Relaxed structures: Ir3Sc on amorphous Al2O3

The learned potential PET-MAD made the oxide and the electrode by melting and quenching. DFT then relaxed the atoms toward forces of 0.1 eV/Å.

A periodic stack of oxide and electrode (Al58Ir54O87Sc18), relaxed in r2SCAN:
217
Lattice="10.5 0 0 0 10.5 0 0 0 27.3721" pbc="T T T"
O 9.307 2.464 0.19
O 1.335 6.728 0.325
Al 2.113 3.012 0.465
O 9.582 5.851 0.461
O 9.301 8.426 0.464
Al 9.021 10.285 0.538
O 6.882 6.815 0.64
O 4.857 10.234 0.582
Al 5.17 1.403 0.721
O 3.857 2.589 0.659
O 2.272 9.422 1.129
O 0.621 3.911 1.18
O 1.479 1.46 1.336
Al 5.606 5.74 1.302
O 3.964 6.292 1.484
Al 7.952 7.934 1.491
Al 0.515 5.661 1.653
O 7.618 9.62 1.789
Al 9.823 2.533 1.92
O 9.659 0.701 1.957
O 6.235 1.537 2.121
O 6.334 4.683 2.505
O 8.462 3.473 2.617
Al 0.781 0.744 2.846
O 1.757 6.045 2.899
Al 2.362 9.327 2.871
Al 6.917 0.148 3.007
Al 8.182 5.225 3.132
O 7.855 7.134 3.074
Al 6.877 2.817 3.167
O 9.911 5.593 3.162
Al 3.503 6.424 3.179
O 0.633 9.489 3.424
O 2.567 0.451 3.614
O 0.243 2.25 3.618
O 5.317 6.708 3.706
O 3.146 8.087 3.815
O 6.024 9.507 4.044
O 3.719 4.921 4.128
O 7.569 1.343 4.202
Al 6.594 7.789 4.152
O 5.561 3.142 4.34
Al 5.548 4.981 4.288
Al 0.692 5.855 4.307
O 7.507 4.912 4.721
Al 0.365 9 5.11
O 0.91 7.322 5.234
Al 0.418 2.719 5.291
O 1.159 4.419 5.299
Al 2.726 0.552 5.364
Al 2.737 7.924 5.564
Al 2.943 4.688 5.677
O 4.498 0.714 5.801
O 9.423 9.471 5.833
Al 5.624 9.69 5.848
Al 7.916 1.461 5.932
Al 5.126 2.423 5.87
O 6.821 8.036 5.889
O 1.958 9.511 5.93
O 1.687 1.773 6.082
O 5.607 5.404 6.19
O 9.419 2.415 6.263
O 3.158 6.358 6.267
Al 7.134 4.55 6.393
O 3.756 3.345 6.467
O 4.319 8.515 6.503
O 6.771 2.753 6.585
O 7.102 10.477 6.63
Al 8.089 8.929 6.756
Al 4.805 6.7 7.119
O 8.32 5.093 7.54
Sc 2.49 2.62 7.947
Sc 9.349 3.343 8.222
O 8.39 8.055 8.266
Sc 3.238 8.856 8.537
Al 8.336 6.321 8.845
Ir 0.946 4.917 8.884
Ir 3.531 5.46 9.033
Ir 5.38 7.312 9.624
Ir 3.075 0.724 9.828
Ir 5.888 4.628 9.816
Ir 0.766 2.429 9.919
Ir 6.352 2.028 10.102
Sc 8.351 9.004 10.133
Ir 5.327 9.915 10.13
Ir 0.771 10.321 10.126
Ir 1.837 7.063 10.23
Ir 3.886 3.151 10.293
Ir 9.066 1.182 10.4
Ir 8.367 3.841 10.665
Ir 9.921 6.138 10.856
Ir 1.788 4.603 11.167
Ir 7.313 6.212 11.222
Sc 4.164 5.911 11.541
Ir 0.356 8.408 11.709
Sc 3.24 9.114 11.766
Ir 7.096 0.281 11.876
Ir 4.542 1.228 11.958
Ir 6.01 8.31 12.104
Sc 1.414 1.283 12.282
Sc 6.226 3.483 12.383
Ir 8.656 2.34 12.742
Ir 9.671 10.4 12.79
Ir 3.311 3.373 12.998
Ir 0.509 3.669 13.06
Ir 8.818 5.091 13.149
Sc 8.608 7.955 13.169
Sc 1.674 6.252 13.465
Ir 6.207 6.172 13.638
Ir 4.09 7.646 13.898
Ir 5.381 10.126 13.911
Ir 1.409 9.073 13.995
Ir 3.153 0.795 14.12
Ir 7.702 0.4 14.411
Ir 10.06 1.693 14.821
Ir 4.045 5.185 14.791
Ir 4.967 2.761 14.964
Ir 10.218 6.975 15.091
Sc 7.629 3.169 15.245
Sc 1.931 3.075 15.346
Ir 10.14 4.392 15.379
Ir 7.85 5.921 15.52
Sc 6.401 8.273 15.517
Ir 9.648 9.519 15.465
Ir 3.614 9.32 15.801
Ir 1.411 0.354 16.102
Ir 1.777 5.75 16.358
Ir 6.119 0.542 16.459
Ir 1.344 8.271 16.629
Ir 3.741 1.347 16.722
Ir 5.803 4.827 16.829
Ir 8.62 1.044 16.867
Ir 3.544 3.909 17.202
Ir 10.075 2.847 17.473
Ir 8.426 4.711 17.744
Sc 9.55 7.162 17.675
Ir 7.789 9.31 17.68
Ir 6.632 6.95 17.816
Sc 3.63 6.859 17.854
Ir 5.184 9.063 17.887
Ir 1.83 2.142 18.162
Sc 6.506 2.518 18.232
Ir 2.748 9.934 18.169
Sc 10.435 10.179 18.396
Sc 1.343 4.63 18.835
Al 7.113 5.66 19.839
O 2.73 6.203 19.754
O 10.204 7.762 19.752
Al 8.503 8.54 19.929
O 6.701 2.108 20.182
O 5.645 4.754 20.523
Al 1.213 7.102 20.563
O 7.259 7.419 20.579
O 8.651 10.105 20.687
Al 4.074 5.497 20.859
Al 7.45 0.77 21.129
O 8.085 4.775 21.071
O 0.626 5.443 21.118
Al 6.698 3.468 21.519
O 4.535 7.088 21.664
Al 6.06 8.147 21.688
O 6 10.019 21.761
Al 9.489 5.367 21.921
O 1.784 7.844 22.028
O 3.208 4.49 22.065
O 7.926 2.084 22.296
O 5.201 2.347 22.462
Al 1.451 4.66 22.791
O 9.552 6.952 22.832
Al 5.056 0.57 22.881
O 10.063 4.027 22.92
Al 3.259 7.128 23.016
O 6.877 7.513 23.109
O 6.542 4.31 23.195
Al 3.62 2.931 23.288
O 3.368 0.839 23.361
Al 9.058 2.652 23.563
Al 0.622 7.574 23.614
O 1.936 3.208 23.718
O 1.811 6.181 23.748
Al 6.287 5.944 23.762
O 3.63 8.654 23.921
O 0.909 9.41 24.046
Al 6.19 2.675 24.152
O 4.642 6.379 24.218
Al 8.432 7.619 24.189
O 6.088 0.787 24.294
O 10.241 1.507 24.307
Al 2.581 10.035 24.291
O 8.511 9.464 24.487
O 7.836 2.654 24.846
O 4.576 3.243 24.803
Al 10.071 10.29 24.892
Al 0.878 2.766 25.053
O 7.481 6.306 25.08
O 10.082 7.456 25.206
Al 4.696 7.877 25.152
Al 7.02 10.166 25.326
O 10.499 4.116 25.6
O 6.037 8.796 25.587
O 2.705 10.154 26.06
O 1.737 2.04 26.353
Al 7.75 2.39 26.64
Al 4.518 3.587 26.598
Al 7.104 5.676 26.64
O 3.724 7.65 26.604
O 10.448 10.357 26.639
O 7.838 0.482 26.68
O 5.97 2.369 26.826
O 7.9 4.215 26.883
O 2.883 4.501 26.91
Al 10.293 7.249 26.938
O 5.435 5.1 26.99
Al 9.67 4.179 27.089
Al 1.517 0.445 27.221
Al 2.982 6.198 27.344
Al 3.6 9.283 27.343

A periodic stack of oxide and electrode (Al58Ir54O87Sc18), relaxed in r2SCAN:
217
Lattice="10.5 0 0 0 10.5 0 0 0 26.8943" pbc="T T T"
O 7.074 2.422 0.227
O 2.401 1.627 0.468
O 6.839 7.468 0.484
Al 2.159 7.876 0.644
O 2.231 9.734 0.559
Al 8.245 1.173 0.692
Al 0.36 9.907 0.816
O 4.061 7.937 0.914
O 0.24 3.034 1.244
Al 6.898 4.064 1.152
O 5.076 3.481 1.262
Al 1.378 4.456 1.29
O 2.258 6.176 1.329
O 0.51 8.176 1.509
O 10.335 5.275 1.928
Al 2.506 0.616 1.952
Al 7.123 7.146 2.232
O 8.583 0.713 2.273
O 6.639 5.484 2.281
O 0.811 0.338 2.353
O 7.945 3.5 2.458
Al 9.669 3.7 2.48
Al 10.38 6.915 2.533
Al 4.357 8.155 2.623
O 2.599 4.111 2.7
Al 4.154 3.214 2.788
Al 2.63 5.832 2.998
O 6.073 8.364 3.007
O 8.703 7.265 3.063
O 3.631 1.494 3.196
Al 9.93 0.905 3.32
O 4.106 6.571 3.454
O 3.218 9.178 3.454
O 1.197 6.553 3.739
O 10.169 2.645 3.823
Al 7.088 4.336 3.934
O 5.222 3.793 4.133
O 8.929 4.998 4.48
O 9.687 10.365 4.632
O 5.944 0.259 4.706
Al 6.233 9.056 4.681
O 6.687 5.953 4.867
Al 8.346 6.679 4.852
Al 5.002 6.379 4.991
Al 4.071 1.231 5.062
O 7.719 2.972 5.114
Al 3.15 8.77 5.208
Al 9.503 3.459 5.275
O 7.708 8.403 5.342
Al 0.88 6.362 5.444
O 4.853 8.125 5.418
Al 6.88 1.514 5.602
Al 9.318 9.082 5.635
O 2.999 2.711 5.686
O 9.877 7.303 5.712
O 0.711 4.652 5.835
O 3.975 5.446 6.038
O 1.986 7.677 6.05
O 3.33 10.356 6.033
Al 4.573 3.713 6.107
O 5.293 2.054 6.167
O 10.318 2.335 6.53
Al 1.459 3.176 6.474
O 7.876 0.958 6.962
O 10.112 9.689 7.081
Al 9.634 0.889 7.463
Sc 0.699 8.169 7.8
Al 3.512 10.169 7.861
Sc 3.939 6.075 8.094
O 1.862 3.205 8.162
Ir 5.745 4.336 8.566
Sc 6.923 1.507 8.712
Sc 3.641 2.769 8.969
Ir 7.119 6.572 8.982
Ir 2.953 8.394 9.43
Sc 0.501 3.261 9.713
Ir 1.597 6.061 9.812
Ir 8.461 8.524 9.844
Ir 1.879 0.321 9.909
Ir 4.629 0.316 9.871
Ir 9.634 6.222 9.886
Ir 9.735 0.406 9.957
Ir 7.781 4.526 10.221
Sc 5.57 8.301 10.332
Ir 0.54 8.659 10.332
Ir 7.199 10.45 10.939
Ir 5.907 2.35 10.992
Ir 8.631 2.328 11.033
Sc 5.171 5.021 11.117
Ir 3.148 2.006 11.402
Ir 3.262 6.699 11.508
Ir 2.131 4.241 11.767
Ir 9.957 4.383 12.071
Sc 7.855 6.832 12.112
Sc 2.843 9.38 12.072
Ir 9.408 9.324 12.272
Sc 0.492 6.958 12.532
Ir 4.981 0.356 12.618
Sc 0.601 1.447 12.584
Ir 7.364 4.056 12.751
Ir 5.206 7.435 12.856
Ir 4.769 3.068 13.179
Sc 7.277 1.457 13.361
Ir 7.029 9.198 13.376
Ir 1.104 4.808 14.132
Ir 2.775 7.196 14.081
Ir 0.912 9.198 14.059
Ir 9.424 3.053 14.199
Ir 2.827 0.531 14.251
Ir 9.008 5.675 14.283
Ir 9.444 0.342 14.467
Sc 4.902 5.385 14.478
Ir 4.676 9.156 14.646
Ir 9.05 8.31 14.858
Ir 3.02 3.102 15.022
Ir 5.189 1.457 15.246
Ir 6.743 7.252 15.235
Ir 0.805 1.854 15.454
Sc 7.116 3.662 15.57
Ir 0.601 7.044 15.607
Ir 7.265 10.248 15.885
Ir 2.789 5.371 16.067
Ir 2.477 8.959 16.222
Ir 10.202 4.075 16.477
Ir 8.817 1.798 16.577
Ir 4.489 7.351 16.723
Ir 8.672 6.176 16.825
Sc 0.197 10.11 16.763
Ir 2.924 1.219 16.866
Ir 4.685 3.489 16.934
Ir 4.866 9.995 17.049
Ir 6.24 5.503 17.252
Ir 6.417 1.662 17.493
Sc 6.965 8.323 17.744
Sc 1.816 3.565 17.898
Ir 1.697 6.743 17.954
Ir 8.181 3.804 18.084
Ir 3.924 5.481 18.49
Ir 10.307 5.392 18.76
Sc 3.26 8.833 18.864
Al 2.735 1.177 19.211
O 7.744 8.368 19.694
O 7.213 0.652 19.843
O 1.974 10.202 19.845
Al 8.422 2.051 19.931
O 9.733 0.717 20.035
O 1.906 2.68 19.982
O 4.166 1.643 20.152
O 4.68 4.403 20.255
O 4.776 9.561 20.36
Al 8.461 9.87 20.395
Al 5.565 0.663 20.558
O 9.995 4.493 20.739
Al 7.45 7.033 20.803
Al 0.546 10.277 20.808
Al 3.589 3.167 20.85
O 5.626 7.026 20.988
O 10.013 8.896 21.063
Al 0.972 3.705 21.152
O 7.388 5.253 21.156
Al 5.626 5.301 21.362
O 2.432 4.578 21.55
Al 4.742 8.397 21.62
O 8.386 2.521 21.764
O 6.012 1.345 22.121
Al 8.607 4.309 22.111
O 8.15 10.102 22.127
O 8.043 7.458 22.399
O 1.106 0.033 22.518
O 3.939 2.893 22.629
O 3.247 8.51 22.588
O 0.788 2.823 22.743
Al 9.274 8.739 22.721
Al 7.727 1.147 22.906
Al 3.369 4.511 23.019
O 4.954 5.31 23.039
O 5.64 8.845 23.052
Al 1.754 9.067 23.337
O 9.77 4.923 23.377
Al 0.529 1.308 23.626
Al 5.124 1.904 23.603
O 0.287 8.138 23.614
Al 7.011 8.025 23.738
O 7.448 4.303 23.846
O 9.37 0.869 24.042
Al 0.658 4.084 24.01
Al 4.202 9.35 24.066
O 4.107 0.613 24.244
O 2.201 4.944 24.225
O 6.668 1.118 24.417
O 8.364 8.899 24.419
Al 5.888 4.943 24.589
O 6.618 6.708 24.862
O 2.568 9.403 24.866
Al 8.828 4.563 24.98
O 1.502 1.462 25.08
O 5.134 3.312 25.058
Al 0.122 7.595 25.318
O 10.214 3.471 25.393
O 5.29 8.956 25.503
Al 9.075 10.248 25.454
O 9.381 6.352 25.61
Al 6.09 0.062 25.734
O 4.423 5.971 25.824
Al 2.908 0.521 25.886
Al 2.683 5.532 25.88
O 1.698 7.055 25.956
Al 7.773 6.582 26.211
O 10.268 9.098 26.157
O 7.526 4.853 26.479
Al 5.184 7.472 26.488
O 7.632 10.352 26.548
O 4.768 0.859 26.635
Al 0.813 2.365 26.574
O 1.985 4.111 26.603
Al 5.32 2.521 26.671
O 9.939 0.914 26.815

A periodic stack of oxide and electrode (Al58Ir54O87Sc18), relaxed in r2SCAN:
217
Lattice="10.5 0 0 0 10.5 0 0 0 27.603" pbc="T T T"
O 8.359 8.506 0.01
O 3.134 1.606 0.087
O 5.976 0.164 0.525
O 5.728 7.586 0.478
O 0.337 0.008 0.559
O 8.293 1.817 0.573
Al 6.695 9.031 0.681
Al 6.509 6.063 0.796
Al 9.455 7.38 0.856
Al 9.81 1.232 1.278
Al 3.496 6.272 1.462
Al 1.806 9.142 1.54
O 5.067 5.257 1.58
Al 2.34 1.697 1.695
O 8.025 6.609 1.719
O 0.44 7.907 1.801
Al 7.149 1.008 1.948
O 0.631 2.109 2.244
O 3.268 3.09 2.187
O 7.176 9.624 2.293
O 6.116 2.364 2.406
O 3.107 7.897 2.351
O 2.381 0.1 2.518
Al 4.968 3.634 2.483
O 2.284 5.468 2.537
O 8.905 1.003 2.792
Al 1.145 6.744 3.057
O 10.112 5.918 3.353
Al 8.364 6.272 3.374
Al 2.583 3.969 3.645
Al 10.166 1.59 3.833
O 4.347 4.375 4.044
O 7.995 4.701 4.043
Al 6.973 9.141 3.962
Al 3.57 8.136 4.213
Al 2.348 0.491 4.332
O 8.09 7.718 4.325
O 5.447 8.279 4.297
O 2.734 2.232 4.519
O 1.703 7.604 4.489
Al 9.958 4.643 4.599
O 0.594 0.311 4.704
O 7.147 0.152 4.765
O 1.32 4.646 4.834
O 9.924 2.895 4.94
O 3.324 9.733 5.016
Al 4.497 5.232 5.561
O 3.911 6.891 5.588
Al 7.542 4.618 5.798
Al 6.827 1.341 5.929
O 6.136 5.688 5.942
O 9.1 5.65 6.002
Al 5.527 7.672 6.034
Al 8.597 7.432 6.069
O 10.056 8.395 6.132
Al 3.573 2.344 6.152
O 7.776 2.881 6.192
Al 1.187 7.585 6.181
O 5.239 1.968 6.298
Al 0.239 10.061 6.327
O 3.389 4.142 6.466
Al 1.644 4.592 6.607
O 7.125 8.132 6.706
O 2.608 1.027 6.79
Al 9.554 2.687 6.908
O 1.708 9.105 6.939
Al 3.338 9.901 7.002
O 4.896 9.041 7.135
O 9.98 0.888 7.18
O 0.736 3.274 7.228
O 1.464 6.219 7.215
O 7.072 0.55 7.518
Al 6.509 9.342 8.025
Sc 1.529 1.793 8.578
Sc 5.884 2.067 8.553
Ir 3.834 3.83 8.697
Sc 8.742 0.679 8.912
Ir 6.34 4.875 9.002
Ir 1.834 9.407 9.244
Ir 8.679 3.575 9.289
Sc 1.929 6.49 9.317
Ir 8.657 6.117 9.483
Ir 8.457 8.625 9.585
Ir 3.709 1.195 10.07
Ir 6.264 7.472 10.079
Ir 4.341 5.908 10.489
Ir 6.441 10.19 10.463
Ir 10.381 2.199 10.741
Ir 5.082 3.373 10.812
Ir 2.291 3.537 10.751
Ir 10.492 4.812 10.758
Ir 0.013 7.68 10.763
Sc 3.983 9.001 10.905
Ir 7.494 2.175 11.072
Ir 9.161 10.148 11.43
Ir 1.252 10.234 11.44
Sc 7.178 5.215 11.458
Ir 2.103 6.377 12.049
Ir 5.244 1.268 12.196
Sc 7.154 8.276 12.531
Sc 2.513 1.561 12.749
Sc 3.881 4.432 12.831
Ir 9.009 3.824 12.944
Ir 10.014 6.202 12.951
Ir 7.5 0.514 13.131
Ir 10.083 1.437 13.158
Ir 4.552 7.059 13.215
Ir 2.595 8.755 13.204
Ir 10.488 8.752 13.248
Ir 1.089 4.024 13.283
Ir 6.426 3.33 13.389
Ir 4.997 9.705 13.793
Ir 7.308 5.822 13.964
Ir 4.616 1.938 14.578
Sc 1.649 6.539 14.806
Ir 8.336 2.209 14.945
Ir 8.966 7.563 14.939
Ir 9.22 10.213 14.992
Ir 2.688 3.596 15.192
Sc 5.012 5.302 15.332
Ir 6.357 7.988 15.382
Ir 1.347 9.556 15.383
Sc 0.626 1.752 15.594
Sc 9.578 4.807 15.555
Ir 3.71 8.166 15.603
Ir 6.597 0.243 15.661
Ir 3.665 0.155 16.214
Ir 6.997 3.812 16.386
Ir 7.759 6.331 17.009
Ir 5.251 2.072 17.123
Ir 0.009 7.342 17.084
Ir 8.117 8.966 17.119
Ir 2.711 2.194 17.439
Ir 1.134 4.391 17.389
Ir 2.548 6.657 17.385
Ir 5.191 6.798 17.432
Ir 10.37 10.225 17.41
Ir 3.83 4.479 17.546
Sc 8.124 1.656 17.655
Sc 5.529 9.492 17.73
Ir 0.347 2.014 18.22
Ir 9.111 4.131 18.171
Sc 2.043 9.229 18.169
Sc 6.283 4.709 18.948
Al 8.812 9.81 19.283
Sc 0.528 6.061 19.357
O 8.22 0.945 19.634
O 6.222 3.226 20.436
O 2.019 9.252 20.415
O 6.683 5.877 20.664
O 9.752 9.267 20.703
Al 7.551 2.06 20.753
O 9.571 6.342 20.84
O 2.383 6.301 20.869
O 3.992 0.945 21.048
Al 8.292 5.065 20.975
O 4.789 8.531 21.047
Al 2.954 7.971 21.201
Al 0.679 10.169 21.168
O 0.852 1.533 21.255
Al 5.053 2.407 21.44
O 3.25 3.4 21.389
O 8.772 3.199 21.455
Al 6.189 7.375 21.459
O 6.402 0.984 21.559
Al 2.571 1.793 21.599
Al 9.233 7.888 21.694
Al 5.178 10.228 21.705
O 7.575 8.303 21.833
Al 2.489 4.904 21.953
Al 10.38 2.857 22.082
O 0.706 4.492 22.31
O 8.303 5.441 22.879
O 0.586 9.956 22.916
O 2.721 7.948 22.967
O 5.655 6.959 23.137
O 10.327 7.425 23.099
O 5.043 2.595 23.217
Al 10.067 5.672 23.234
O 2.591 1.357 23.318
O 4.869 10.188 23.417
O 3.472 5.249 23.477
O 10.482 2.272 23.754
Al 3.968 6.982 23.791
Al 6.98 6.02 23.997
Al 1.052 8.47 24.029
Al 1.116 0.741 24.071
Al 4.182 1.288 24.17
Al 4.597 3.977 24.255
O 5.962 4.868 24.748
O 10.303 5.076 24.904
Al 5.311 9.436 24.97
O 1.846 9.821 25.006
O 3.625 2.836 25.224
Al 10.458 3.186 25.324
O 8.086 6.696 25.289
O 1.645 7.112 25.295
O 4.262 7.96 25.29
O 6.937 9.219 25.401
O 10.069 9.062 25.58
O 4.594 0.403 25.701
Al 8.415 8.458 25.805
O 0.95 1.496 25.856
O 8.889 3.459 26.09
Al 8.819 5.317 26.228
Al 2.381 2.52 26.376
O 1.329 3.934 26.434
Al 1.134 5.745 26.365
Al 2.879 7.812 26.394
Al 0.852 10.017 26.502
O 5.88 2.662 26.956
Al 4.964 1.246 27.199
Al 7.504 3.099 27.185
O 10.084 6.169 27.273
O 7.459 4.923 27.431
O 2.719 6.336 27.438
O 2.216 9.061 27.429

A periodic stack of oxide and electrode (Al58Ir54O87Sc18), relaxed in r2SCAN:
217
Lattice="10.5 0 0 0 10.5 0 0 0 27.3766" pbc="T T T"
Al 4.39 1.241 0.05
O 7.826 2.404 0.125
O 8.762 4.98 0.151
O 8.074 10.168 0.296
Al 4.741 4.433 0.583
Al 7.567 6.245 0.677
O 5.809 5.771 0.774
O 5.172 2.664 0.858
O 3.048 4.69 1.058
O 3.691 7.742 1.146
O 4.453 10.447 1.231
Al 2.034 6.785 1.267
Al 2.846 9.398 1.254
O 0.531 5.55 1.405
Al 0.684 1.338 1.452
O 6.976 7.819 1.542
Al 6.822 2.509 1.623
O 1.597 2.8 1.772
O 1.341 8.384 1.807
Al 5.265 7.347 1.941
Al 8.43 10.485 1.987
O 2.055 0.365 2.064
O 6.898 0.848 2.405
O 8.302 5.985 2.401
O 9.758 1.138 2.471
Al 2.013 4.396 2.617
O 9.158 9.076 2.637
Al 5.329 0.046 2.738
O 6.791 3.752 2.789
Al 9.984 5.546 2.844
O 2.457 6.102 2.905
Al 8.154 7.71 2.951
Al 2.698 1.75 3.174
O 5.322 8.855 3.154
O 5.158 6.278 3.432
O 3.249 3.443 3.545
Al 0.599 8.454 3.489
O 4.284 1.021 3.758
O 0.506 4.465 3.808
Al 6.471 5.085 3.864
O 9.948 7.037 3.858
Al 10.28 0.821 4.167
Al 3.343 6.673 4.325
O 1.376 1.576 4.37
O 2.158 8.086 4.36
O 7.44 7.719 4.611
O 0.214 9.704 4.687
Al 5.791 8.426 4.818
O 8.743 0.692 5.022
O 7.882 5.171 5.103
Al 3.875 3.879 5.165
O 5.576 4.33 5.274
O 2.763 5.263 5.411
Al 8.951 6.721 5.421
Al 1.017 4.688 5.537
O 4.308 7.782 5.513
O 5.898 10.093 5.48
Al 4.629 1.004 5.567
Al 2.821 8.815 5.805
Al 7.304 0.561 6.004
O 6.303 1.986 5.978
O 3.559 2.401 6.038
Al 7.129 3.61 5.957
O 3.115 0.025 6.057
Al 1.919 1.542 6.135
O 10.406 5.851 6.273
Al 9.669 9.918 6.277
O 0.975 3.18 6.442
O 9.533 8.129 6.432
O 0.267 0.822 6.756
O 8.58 3.272 6.954
O 1.917 8.129 7.127
O 8.161 10.299 7.313
Al 10.159 2.418 7.426
Al 0.338 7.284 7.383
Sc 8.877 4.621 8.616
Sc 2.618 8.532 9.033
Sc 7.785 9.773 9.289
Ir 1.275 0.668 9.361
Ir 2.526 2.95 9.603
Ir 0.357 6.296 9.609
Ir 8.403 7.053 9.648
Ir 10.434 8.819 9.586
Ir 2.799 5.619 9.69
Ir 10.359 2.891 9.848
Ir 3.694 0.557 10.123
Ir 5.194 2.825 10.107
Ir 5.022 6.471 10.094
Ir 7.814 2.499 10.352
Ir 6.888 4.859 10.382
Ir 5.236 8.844 10.488
Ir 9.657 0.557 10.727
Ir 6.106 0.718 11.03
Ir 1.171 4.608 11.431
Ir 1.609 9.611 11.492
Ir 3.632 4.021 11.696
Ir 7.184 7.052 11.821
Sc 1.737 1.917 11.908
Sc 3.027 7.182 11.884
Sc 9.938 7.685 11.864
Sc 8.938 4.394 12.25
Ir 7.879 9.533 12.179
Ir 4.049 10.106 12.425
Sc 5.984 3.27 12.688
Ir 8.605 1.7 12.76
Ir 5.088 5.854 12.84
Ir 10.148 10.232 13.218
Ir 5.775 8.463 13.307
Ir 0.555 5.796 13.445
Ir 6.29 0.684 13.642
Ir 1.394 8.111 13.803
Ir 2.05 0.15 13.934
Ir 3.931 1.958 13.896
Sc 2.717 4.291 14.302
Ir 7.67 3.246 14.634
Ir 0.214 2.031 14.672
Sc 7.219 6.247 14.684
Sc 4.05 7.29 15.063
Ir 8.522 0.717 15.162
Ir 9.738 4.634 15.157
Sc 9.582 8.418 15.223
Ir 5.28 4.534 15.33
Ir 4.358 10.159 15.258
Ir 6.95 9.233 15.385
Ir 1.413 6.471 16.011
Sc 5.716 1.874 16.114
Ir 1.922 9.205 16.107
Ir 2.357 1.308 16.192
Ir 1.265 3.618 16.622
Ir 10.436 0.155 16.841
Ir 9.282 2.568 16.926
Ir 7.66 4.722 16.952
Ir 3.308 5.035 17.044
Ir 5.677 6.491 17.18
Ir 7.75 0.132 17.535
Ir 3.295 7.557 17.542
Ir 8.018 7.955 17.468
Ir 5.51 8.989 17.454
Ir 0.126 8.201 17.594
Sc 9.995 5.537 17.708
Ir 5.426 3.885 18.003
Ir 3.245 2.643 18.138
Sc 3.319 10.24 18.279
Ir 5.595 1.232 18.523
Sc 0.616 1.889 18.724
Sc 7.639 2.926 19.096
Sc 7.004 6.194 19.404
O 9.989 5.813 19.684
Al 9.693 7.592 19.795
O 2.841 10.362 20.314
O 0.158 0.578 20.433
Al 3.585 1.547 20.394
O 7.818 4.62 20.556
O 8.226 7.42 20.816
Al 1.273 9.832 20.889
Al 9.655 4.742 21.005
O 0.577 8.177 20.958
O 8.025 1.928 21.074
O 0.03 3.141 21.089
Al 9.683 1.582 21.449
O 4.99 1.755 21.578
O 5.888 6.517 21.609
O 2.678 2.477 21.711
O 0.852 5.449 21.769
Al 6.622 2.183 22.032
Al 1.627 3.849 22.044
Al 1.367 7.071 22.104
O 3.139 7.516 22.244
Al 7.2 7.784 22.168
O 3.416 4.757 22.311
Al 7.263 5.186 22.283
Al 4.245 3.196 22.399
O 6.118 3.846 22.509
Al 4.377 6.203 22.573
O 9.007 4.924 22.665
O 7.221 9.373 22.691
O 1.639 9.832 22.691
O 9.591 0.625 23.008
Al 3.137 9.024 23.216
O 7.411 6.666 23.548
Al 7.965 0.058 23.633
O 6.762 1.358 23.609
O 0.901 3.858 23.691
Al 10.348 5.353 23.729
O 0.733 6.964 23.825
Al 0.537 0.058 23.873
O 4.261 10.166 23.862
O 4.482 2.764 24.141
Al 5.143 1.124 24.314
O 4.974 5.932 24.268
O 1.155 1.41 24.817
O 3.055 8.198 24.789
Al 5.063 4.271 24.969
Al 0.325 3.004 25.112
Al 6.574 6.625 25.12
O 9.713 4.985 25.323
Al 1.395 7.812 25.325
O 0.69 9.473 25.257
O 8.218 10.223 25.33
O 9.157 2.447 25.456
O 6.736 4.628 25.554
Al 4.256 9.326 25.635
O 5.807 8.422 25.725
O 5.12 0.554 25.993
Al 8.267 3.877 26.209
Al 1.538 0.404 26.281
O 4.03 4.095 26.354
O 7.77 7.207 26.449
Al 7.416 8.987 26.459
Al 8.758 1.039 26.609
O 0.951 3.81 26.584
O 1.211 6.763 26.738
O 2.8 9.709 26.807
O 2.747 1.73 26.972
Al 0.008 5.353 26.987
O 0.07 0.862 27.254
Al 2.484 3.453 27.267
